Relaxed structures from a DFT study of Al on N's site in a stack of monoclinic HfO2(001) between TiN(111) electrodes

They can include metastable forms and reference structures, such as a clean host or a free molecule. Learned potentials proposed many of the starting structures, and made any amorphous part.

A periodic cell (AlHf72N59O144Ti80, net moment 0.4 μB), relaxed in r2SCAN:
356
Lattice="15.3412 0 0 0 10.3626 0 -0.6477 1.15 25.4566" pbc="T T T"
Ti 4.873 2.705 0.049
Ti 14.085 2.79 0.004
Ti 4.853 7.965 0.013
Ti 9.41 0.089 0.129
Ti 0.274 0.229 0.083
Ti 6.436 0.182 0.068
Ti 1.734 2.733 0.115
Ti 7.937 2.777 0.082
Ti 9.403 5.33 0.102
Ti 0.231 5.412 0.105
Ti 1.728 7.943 0.125
Ti 7.891 7.949 0.057
N 1.847 1.004 1.139
N 4.846 1.01 1.149
N 11.023 1.024 1.125
N 14.07 1.053 1.139
N 3.327 3.606 1.135
N 6.389 3.635 1.132
N 12.547 3.645 1.123
N 1.827 6.187 1.111
N 4.841 6.199 1.117
N 11.014 6.2 1.096
N 14.03 6.242 1.132
N 0.224 8.814 1.144
N 3.323 8.783 1.15
N 12.521 8.831 1.093
N 7.93 1.032 1.216
N 0.25 3.616 1.156
N 9.495 3.601 1.161
N 7.926 6.21 1.167
N 9.467 8.748 1.169
N 6.402 8.777 1.165
Ti 3.33 1.849 2.324
Ti 12.55 1.868 2.303
Ti 4.859 4.468 2.289
Ti 11.043 4.481 2.32
Ti 14.057 4.478 2.317
Ti 3.325 7.037 2.307
Ti 6.4 7.034 2.348
Ti 9.464 7.086 2.341
Ti 12.54 7.06 2.272
Ti 14.05 9.649 2.308
Ti 1.813 9.652 2.348
Ti 4.863 9.651 2.327
Ti 11.009 9.667 2.325
Ti 0.27 1.879 2.388
Ti 6.412 1.896 2.368
Ti 9.443 1.912 2.358
Ti 1.794 4.5 2.352
Ti 7.916 4.483 2.355
Ti 0.245 7.089 2.379
Ti 7.937 9.641 2.376
N 12.528 0.179 3.555
N 1.793 2.737 3.593
N 4.854 2.747 3.572
N 7.939 2.759 3.6
N 11.013 2.765 3.582
N 14.054 2.767 3.578
N 3.321 5.332 3.578
N 6.39 5.335 3.578
N 9.467 5.331 3.586
N 12.517 5.348 3.557
N 0.253 5.351 3.604
N 1.782 7.91 3.603
N 4.859 7.916 3.568
N 7.937 7.916 3.596
N 10.997 7.925 3.567
N 14.048 7.936 3.562
N 0.251 10.513 3.583
N 3.321 10.507 3.584
N 6.395 10.516 3.578
N 9.481 10.519 3.593
Ti 13.994 6.171 4.7
Ti 12.486 8.823 4.74
Ti 1.779 1.002 4.841
Ti 4.854 1.003 4.805
Ti 7.925 1.03 4.809
Ti 10.997 1.046 4.834
Ti 14.063 1.048 4.814
Ti 0.258 3.623 4.83
Ti 3.307 3.585 4.804
Ti 6.41 3.606 4.806
Ti 1.845 6.173 4.797
Ti 4.83 6.184 4.814
Ti 7.933 6.213 4.817
Ti 10.972 6.201 4.843
Ti 3.3 8.759 4.82
Ti 6.413 8.788 4.809
Ti 0.256 8.851 4.789
Ti 9.46 3.612 4.854
Ti 12.531 3.631 4.857
Ti 9.47 8.787 4.861
N 0.256 1.856 6.017
N 3.339 1.859 6.008
N 6.394 1.865 5.991
N 9.47 1.882 6.004
N 1.78 4.441 6.035
N 4.841 4.488 5.989
N 7.909 4.467 6.04
N 14.09 4.511 6.023
N 3.337 7.03 5.998
N 6.395 7.037 5.997
N 9.48 7.064 6.012
N 12.525 7.094 5.964
N 1.814 9.61 6.042
N 7.923 9.641 6.032
N 14.073 9.591 6.017
N 4.866 9.666 5.97
N 11.005 9.671 6.011
N 12.494 1.932 6.054
N 11.003 4.495 6.051
Al 13.884 7.944 7.042
Ti 12.614 10.522 7.045
Ti 1.792 2.677 7.148
Ti 4.903 2.775 7.056
Ti 14.084 2.753 7.128
Ti 6.395 5.298 7.119
Ti 9.441 5.365 7.119
Ti 4.892 7.944 7.052
Ti 0.281 10.462 7.128
Ti 3.387 10.492 7.142
Ti 6.417 10.484 7.105
Ti 9.443 10.539 7.101
Ti 7.908 2.69 7.178
Ti 10.973 2.807 7.232
Ti 0.262 5.215 7.246
Ti 3.322 5.304 7.177
Ti 12.589 5.38 7.171
Ti 1.935 7.903 7.247
Ti 7.927 7.866 7.176
Ti 11.033 7.987 7.246
O 14.233 6.542 8.23
O 3.348 3.417 8.379
O 3.497 8.723 8.381
O 6.331 8.758 8.395
O 7.889 0.864 8.535
O 13.853 0.96 8.493
O 0.458 3.522 8.548
O 6.258 3.533 8.451
O 7.876 6.076 8.543
O 0.545 8.944 8.499
O 11.161 2.694 9.233
O 11.109 8.166 9.34
Ti 12.597 6.894 9.418
Hf 4.215 1.769 9.644
Hf 4.075 6.943 9.614
Hf 9.438 1.836 9.675
Hf 9.446 7.041 9.676
Hf 15.03 2.048 9.832
Hf 2.155 4.51 9.808
Hf 0.158 7.406 9.793
Hf 2.2 9.668 9.809
Hf 12.192 4.211 9.901
Hf 7.226 4.528 9.947
Hf 12.334 9.802 9.876
Hf 7.259 9.685 9.954
O 5.582 0.481 10.313
O 5.532 5.677 10.32
O 0.493 5.538 10.393
O 10.757 5.656 10.399
O 10.618 10.711 10.391
O 0.574 10.764 10.471
O 13.816 8.449 10.711
O 8.727 3.345 10.924
O 13.77 3.291 10.899
O 3.541 3.307 10.97
O 3.579 8.497 11.028
O 8.732 8.504 10.953
O 3.173 0.727 11.206
O 8.277 0.757 11.236
O 13.458 0.757 11.227
O 3.118 5.86 11.241
O 8.299 5.943 11.221
O 13.344 5.906 11.187
O 0.983 3.219 11.409
O 1.01 8.469 11.508
O 6.3 3.547 11.598
O 6.319 8.743 11.618
O 11.428 3.598 11.877
O 11.558 8.87 11.86
Hf 4.721 4.791 12.132
Hf 14.888 4.784 12.099
Hf 14.936 9.959 12.149
Hf 9.847 4.82 12.212
Hf 4.718 9.964 12.153
Hf 9.87 9.974 12.208
Hf 2.426 2.216 12.544
Hf 7.569 2.234 12.575
Hf 12.697 2.202 12.605
Hf 2.464 7.386 12.58
Hf 7.565 7.416 12.586
Hf 12.696 7.387 12.591
O 5.958 1.015 12.948
O 0.87 0.902 13.01
O 11.041 1.066 12.965
O 0.853 6.1 12.965
O 5.96 6.189 12.954
O 11.031 6.263 12.971
O 4.017 3.321 13.525
O 14.268 3.301 13.519
O 14.268 8.472 13.504
O 9.141 3.323 13.564
O 4.041 8.504 13.561
O 9.154 8.491 13.573
O 13.815 0.645 13.83
O 3.579 0.678 13.794
O 8.688 0.675 13.818
O 13.808 5.822 13.804
O 3.586 5.871 13.806
O 8.686 5.857 13.821
O 1.619 3.022 14.295
O 1.629 8.191 14.316
O 6.752 3.007 14.35
O 6.764 8.181 14.363
O 11.964 2.876 14.504
O 11.966 8.053 14.505
Hf 0.017 1.757 14.781
Hf 5.128 1.777 14.765
Hf 10.249 1.768 14.804
Hf 0.013 6.933 14.763
Hf 5.136 6.96 14.785
Hf 10.252 6.952 14.816
Hf 2.899 4.374 15.181
Hf 8.019 4.375 15.207
Hf 13.146 4.362 15.221
Hf 13.142 9.54 15.226
Hf 2.903 9.56 15.196
Hf 8.024 9.562 15.211
O 11.439 5.46 15.529
O 11.438 10.641 15.526
O 1.269 5.572 15.572
O 6.378 5.567 15.579
O 1.269 10.749 15.585
O 6.372 10.742 15.568
O 4.46 3.262 16.141
O 9.587 3.264 16.177
O 14.712 3.252 16.16
O 4.465 8.44 16.16
O 9.593 8.445 16.192
O 14.714 8.431 16.162
O 4.012 5.904 16.431
O 9.116 5.915 16.433
O 14.239 5.916 16.431
O 4.01 11.087 16.413
O 9.116 11.094 16.415
O 14.244 11.093 16.439
O 2.111 3.629 16.998
O 7.206 3.603 16.999
O 2.119 8.812 17.023
O 7.221 8.791 17.02
O 12.413 3.718 17.133
O 12.413 8.899 17.134
Hf 0.467 4.817 17.409
Hf 5.571 4.797 17.404
Hf 10.691 4.806 17.413
Hf 0.463 9.99 17.419
Hf 5.567 9.975 17.398
Hf 10.682 9.976 17.406
Hf 3.332 2.212 17.811
Hf 8.456 2.214 17.819
Hf 13.597 2.213 17.841
Hf 3.335 7.388 17.831
Hf 8.465 7.394 17.843
Hf 13.591 7.398 17.855
O 11.866 1.127 18.101
O 11.86 6.327 18.112
O 6.826 0.99 18.22
O 1.676 1.057 18.173
O 1.685 6.225 18.193
O 6.826 6.179 18.23
O -0.188 3.339 18.781
O 4.896 3.321 18.765
O 10.015 3.312 18.778
O -0.189 8.516 18.811
O 4.9 8.502 18.777
O 10.019 8.506 18.809
O 9.555 5.845 19.038
O 4.449 11.043 19.028
O 9.534 11.014 19.005
O 4.455 5.863 19.067
O 14.681 5.862 19.057
O 14.679 11.029 19.064
O 2.549 2.946 19.643
O 7.63 2.981 19.605
O 2.548 8.113 19.67
O 7.647 8.146 19.655
O 12.88 2.819 19.761
O 12.862 8.025 19.785
Hf 11.152 1.724 19.992
Hf 6.019 1.763 20.019
Hf 6.035 6.934 20.045
Hf 11.14 6.928 20.03
Hf 0.889 1.785 20.058
Hf 0.88 6.968 20.078
Hf 3.73 4.384 20.432
Hf 8.909 4.356 20.437
Hf 14.026 4.378 20.447
Hf 3.738 9.569 20.416
Hf 8.883 9.586 20.446
Hf 14.03 9.561 20.486
O 12.317 5.455 20.668
O 12.318 10.609 20.703
O 2.103 5.558 20.815
O 2.111 10.732 20.781
O 7.292 5.588 20.952
O 7.252 10.766 20.962
O 10.551 3.293 21.319
O 0.214 3.232 21.421
O 5.298 3.231 21.373
O 5.321 8.421 21.375
O 10.461 8.46 21.406
O 0.2 8.401 21.487
O 9.951 11.068 21.549
O 4.877 11.059 21.635
O 4.916 5.839 21.712
O -0.266 5.863 21.713
O 9.954 5.879 21.653
O -0.262 11.048 21.696
O 8.101 3.467 22.163
O 2.939 3.667 22.241
O 8.002 8.71 22.291
O 2.997 8.884 22.271
O 13.274 3.844 22.37
O 13.281 9.07 22.501
Hf 6.436 4.598 22.618
Hf 1.275 4.753 22.724
Hf 11.53 4.774 22.682
Hf 1.32 9.949 22.742
Hf 6.325 9.86 22.651
Hf 11.456 9.933 22.696
Hf 14.049 2.047 22.863
Hf 4.034 2.144 22.941
Hf 9.676 2.302 22.938
Hf 4.106 7.325 22.928
Hf 14.079 7.262 22.916
Hf 9.405 7.451 22.936
O 12.113 1.479 23.098
O 12.168 6.626 23.16
O 2.26 1.264 23.329
O 2.475 6.282 23.32
O 5.672 3.122 24.066
O 7.361 5.638 24.148
O 5.719 8.31 24.087
O -0.117 3.079 24.192
O 4.52 10.802 24.234
O 7.252 10.79 24.23
O 10.124 10.935 24.231
O 8.718 2.967 24.539
Ti 11.933 1.324 25.239
Ti 2.644 6.417 25.333
Ti 11.912 6.505 25.257
Ti 2.674 1.212 25.355
Ti 10.386 3.9 25.413
Ti 5.772 6.528 25.446
Ti 10.334 9.107 25.405
Ti 13.429 9.137 25.406

A periodic cell (AlHf72N59O144Ti80, net moment 1.6 μB), relaxed in r2SCAN:
356
Lattice="15.3412 0 0 0 10.3626 0 -0.6477 1.15 25.4566" pbc="T T T"
Ti 14.07 2.773 -0.001
Ti 4.829 7.961 0.015
Ti 9.392 0.085 0.13
Ti 0.255 0.216 0.085
Ti 6.412 0.169 0.074
Ti 1.715 2.721 0.117
Ti 4.849 2.696 0.053
Ti 7.916 2.763 0.085
Ti 9.38 5.322 0.1
Ti 0.213 5.401 0.107
Ti 1.711 7.931 0.123
Ti 7.866 7.939 0.062
N 1.825 0.994 1.143
N 11 1.013 1.123
N 14.05 1.04 1.139
N 3.306 3.594 1.139
N 6.366 3.623 1.135
N 12.526 3.635 1.121
N 1.804 6.176 1.116
N 4.819 6.188 1.122
N 10.994 6.19 1.094
N 14.011 6.228 1.137
N 0.204 8.799 1.149
N 12.499 8.82 1.094
N 4.824 1 1.154
N 7.906 1.02 1.22
N 0.231 3.605 1.157
N 9.468 3.59 1.161
N 7.901 6.199 1.168
N 9.441 8.737 1.168
N 3.3 8.772 1.156
N 6.377 8.766 1.169
Ti 3.306 1.835 2.329
Ti 12.524 1.855 2.29
Ti 4.834 4.454 2.295
Ti 11.014 4.466 2.305
Ti 14.037 4.46 2.314
Ti 3.299 7.026 2.315
Ti 12.519 7.046 2.274
Ti 9.441 7.072 2.337
Ti 1.792 9.644 2.348
Ti 4.838 9.638 2.335
Ti 14.026 9.636 2.313
Ti 10.984 9.655 2.322
Ti 0.247 1.869 2.39
Ti 6.388 1.888 2.373
Ti 9.421 1.899 2.362
Ti 1.777 4.487 2.356
Ti 7.888 4.475 2.362
Ti 6.377 7.026 2.351
Ti 0.222 7.075 2.388
Ti 7.909 9.633 2.379
N 12.504 0.162 3.554
N 1.769 2.723 3.602
N 4.829 2.734 3.58
N 7.91 2.747 3.607
N 10.985 2.749 3.575
N 14.036 2.747 3.576
N 0.224 5.332 3.602
N 3.304 5.318 3.581
N 6.363 5.323 3.584
N 9.438 5.32 3.585
N 12.497 5.333 3.55
N 1.76 7.897 3.597
N 4.831 7.904 3.576
N 7.906 7.907 3.602
N 10.969 7.918 3.562
N 14.025 7.921 3.566
N 0.232 10.497 3.588
N 3.295 10.494 3.591
N 6.366 10.505 3.588
N 9.454 10.508 3.595
Ti 13.963 6.157 4.728
Ti 12.468 8.789 4.748
Ti 4.822 0.984 4.813
Ti 7.897 1.019 4.817
Ti 10.971 1.033 4.831
Ti 14.049 1.031 4.807
Ti 0.239 3.634 4.844
Ti 3.285 3.577 4.807
Ti 6.376 3.595 4.822
Ti 12.504 3.599 4.824
Ti 1.799 6.151 4.81
Ti 4.81 6.164 4.808
Ti 7.902 6.21 4.827
Ti 10.932 6.193 4.817
Ti 3.258 8.74 4.827
Ti 0.232 8.828 4.788
Ti 6.37 8.777 4.825
Ti 1.741 0.984 4.857
Ti 9.432 3.596 4.855
Ti 9.436 8.782 4.857
N 12.47 7.091 5.945
N 0.24 1.831 6.02
N 3.308 1.849 6.024
N 6.366 1.849 6.004
N 9.45 1.873 6.006
N 12.463 1.913 6.036
N 1.743 4.428 6.048
N 14.057 4.45 6.021
N 4.807 4.485 5.996
N 7.887 4.457 6.047
N 10.979 4.476 6.027
N 3.303 7.028 6.026
N 6.362 7.022 6.007
N 9.453 7.057 6.007
N 7.89 9.629 6.042
N 14.053 9.563 6.031
N 4.825 9.656 5.982
N 10.98 9.661 6.013
N 1.783 9.595 6.051
Ti 12.592 10.519 7.021
Ti 14.062 2.663 7.103
Ti 4.875 2.772 7.06
Ti 6.366 5.277 7.128
Ti 9.423 5.354 7.121
Ti 12.56 5.361 7.079
Ti 4.875 7.943 7.056
Al 13.915 7.873 7.055
Ti 6.384 10.467 7.121
Ti 9.42 10.544 7.106
Ti 1.756 2.679 7.153
Ti 7.894 2.675 7.193
Ti 10.977 2.81 7.248
Ti 3.287 5.301 7.166
Ti 1.756 7.843 7.215
Ti 7.902 7.853 7.189
Ti 10.999 7.962 7.206
Ti 0.261 10.422 7.158
Ti 3.358 10.475 7.155
Ti 0.154 5.253 7.281
O 3.315 3.44 8.384
O 3.38 8.651 8.363
O 7.889 0.868 8.534
O 13.813 0.918 8.522
O 0.445 3.538 8.547
O 6.215 3.506 8.481
O 7.9 6.068 8.545
O 6.246 8.706 8.452
O 0.694 8.955 8.641
O 13.837 5.519 8.728
O 11.163 2.798 9.236
O 11.099 8.265 9.286
Ti 12.563 6.961 9.471
Hf 4.294 1.814 9.643
Hf 4.248 6.97 9.634
Hf -0.089 7.295 9.631
Hf 9.47 1.856 9.668
Hf 9.485 7.065 9.667
Hf 15.044 2.042 9.827
Hf 2.165 4.53 9.837
Hf 2.25 9.733 9.831
Hf 12.358 9.881 9.847
Hf 12.32 4.292 9.85
Hf 7.289 4.503 9.926
Hf 7.289 9.676 9.935
O 5.622 0.491 10.31
O 5.617 5.686 10.311
O 10.828 5.692 10.39
O 10.667 10.774 10.411
O 0.587 5.606 10.488
O 0.636 10.806 10.495
O 13.759 8.494 10.694
O 8.768 3.35 10.928
O 13.827 3.315 10.887
O 3.579 3.342 10.968
O 3.585 8.512 10.976
O 8.761 8.515 10.953
O 3.226 0.759 11.205
O 8.3 0.764 11.226
O 13.515 0.785 11.23
O 3.19 5.912 11.192
O 8.354 5.943 11.209
O 13.399 5.954 11.253
O 1.03 3.227 11.382
O 1.028 8.44 11.412
O 6.333 3.551 11.592
O 6.335 8.729 11.601
O 11.492 3.619 11.816
O 11.546 8.884 11.869
Hf 4.753 4.792 12.132
Hf 14.92 4.815 12.115
Hf 14.979 9.944 12.124
Hf 4.762 9.973 12.146
Hf 9.904 4.823 12.191
Hf 9.889 9.994 12.209
Hf 2.449 2.225 12.541
Hf 2.443 7.401 12.547
Hf 7.603 2.241 12.569
Hf 12.724 2.221 12.592
Hf 7.603 7.414 12.578
Hf 12.706 7.423 12.593
O 5.989 1.016 12.946
O 5.993 6.189 12.944
O 0.902 0.896 13.012
O 11.067 1.087 12.966
O 0.904 6.09 13.012
O 11.061 6.265 12.981
O 4.044 3.326 13.517
O 14.293 3.308 13.514
O 4.044 8.506 13.524
O 14.296 8.478 13.492
O 9.175 3.337 13.552
O 9.171 8.504 13.574
O 3.61 0.686 13.792
O 8.711 0.689 13.817
O 13.841 0.651 13.829
O 13.845 5.835 13.83
O 3.611 5.869 13.787
O 8.71 5.869 13.815
O 1.637 3.035 14.284
O 6.778 3.014 14.341
O 1.634 8.223 14.285
O 6.776 8.195 14.344
O 11.979 2.905 14.485
O 11.984 8.071 14.513
Hf 0.035 1.762 14.775
Hf 5.152 1.786 14.763
Hf 10.274 1.783 14.8
Hf 0.037 6.943 14.775
Hf 5.151 6.967 14.765
Hf 10.273 6.959 14.816
Hf 2.915 4.386 15.175
Hf 8.039 4.388 15.196
Hf 13.168 4.374 15.222
Hf 2.917 9.569 15.18
Hf 8.041 9.568 15.205
Hf 13.163 9.556 15.224
O 11.462 5.474 15.538
O 11.462 10.66 15.53
O 1.297 5.592 15.593
O 6.392 5.576 15.569
O 6.391 10.75 15.566
O 1.293 10.764 15.59
O 4.475 3.27 16.132
O 4.476 8.448 16.138
O 9.601 3.274 16.172
O 14.728 3.259 16.158
O 14.729 8.443 16.161
O 9.607 8.453 16.19
O 4.028 5.912 16.424
O 9.131 5.922 16.429
O 14.261 5.924 16.445
O 4.027 11.094 16.412
O 9.132 11.101 16.411
O 14.263 11.101 16.44
O 2.124 3.628 16.991
O 7.219 3.609 16.989
O 2.127 8.806 17.005
O 7.231 8.79 17.009
O 12.425 3.718 17.131
O 12.427 8.906 17.135
Hf 0.483 4.819 17.415
Hf 5.583 4.8 17.395
Hf 10.704 4.809 17.411
Hf 0.479 9.994 17.417
Hf 5.578 9.977 17.392
Hf 10.695 9.982 17.402
Hf 3.343 2.214 17.808
Hf 8.465 2.217 17.811
Hf 13.61 2.218 17.841
Hf 3.343 7.391 17.823
Hf 8.475 7.397 17.838
Hf 13.601 7.404 17.856
O 11.88 1.129 18.105
O 11.873 6.328 18.116
O 6.836 0.991 18.215
O 1.693 1.053 18.18
O 1.702 6.222 18.204
O 6.837 6.179 18.225
O -0.178 3.34 18.784
O 4.905 3.322 18.759
O 10.023 3.312 18.775
O -0.178 8.519 18.811
O 4.906 8.502 18.766
O 10.028 8.507 18.805
O 9.564 5.846 19.034
O 4.46 11.043 19.03
O 9.545 11.015 19
O 4.465 5.863 19.063
O 14.694 5.864 19.065
O 14.69 11.031 19.066
O 2.554 2.951 19.639
O 7.636 2.981 19.597
O 7.652 8.148 19.648
O 2.552 8.121 19.663
O 12.887 2.824 19.762
O 12.869 8.028 19.786
Hf 11.159 1.727 19.991
Hf 6.028 1.761 20.016
Hf 6.043 6.931 20.039
Hf 11.149 6.928 20.028
Hf 0.898 1.787 20.061
Hf 0.889 6.97 20.081
Hf 3.737 4.384 20.429
Hf 8.914 4.355 20.432
Hf 3.743 9.57 20.414
Hf 8.895 9.584 20.437
Hf 14.034 4.379 20.451
Hf 14.037 9.563 20.485
O 12.325 5.458 20.676
O 12.329 10.617 20.712
O 2.112 5.562 20.821
O 2.122 10.738 20.788
O 7.293 5.583 20.948
O 7.259 10.759 20.955
O 10.553 3.292 21.319
O 0.216 3.23 21.426
O 5.297 3.223 21.369
O 5.322 8.414 21.369
O 10.47 8.46 21.402
O 0.2 8.401 21.489
O 9.954 11.066 21.544
O 9.955 5.877 21.648
O 4.887 11.051 21.643
O 4.919 5.833 21.714
O -0.262 5.862 21.719
O -0.259 11.046 21.698
O 8.101 3.46 22.155
O 2.942 3.663 22.239
O 8.011 8.701 22.282
O 2.997 8.88 22.269
O 13.272 3.841 22.375
O 13.279 9.066 22.503
Hf 6.436 4.584 22.611
Hf 6.338 9.844 22.639
Hf 1.279 4.749 22.724
Hf 11.527 4.771 22.681
Hf 1.319 9.943 22.744
Hf 11.456 9.931 22.697
Hf 14.036 2.036 22.862
Hf 4.026 2.133 22.941
Hf 9.676 2.296 22.94
Hf 4.102 7.319 22.928
Hf 14.068 7.256 22.918
Hf 9.419 7.45 22.935
O 12.094 1.483 23.102
O 12.148 6.628 23.161
O 2.244 1.265 23.331
O 2.469 6.28 23.324
O 5.651 3.115 24.066
O 5.705 8.307 24.085
O -0.141 3.06 24.201
O 7.332 5.62 24.154
O 4.486 10.8 24.25
O 7.227 10.778 24.233
O 10.105 10.923 24.229
O 8.695 2.956 24.531
Ti 11.914 1.312 25.244
Ti 2.631 6.409 25.334
Ti 11.894 6.495 25.261
Ti 2.657 1.203 25.356
Ti 10.365 3.891 25.412
Ti 10.316 9.099 25.404
Ti 13.41 9.126 25.409
Ti 5.751 6.514 25.451
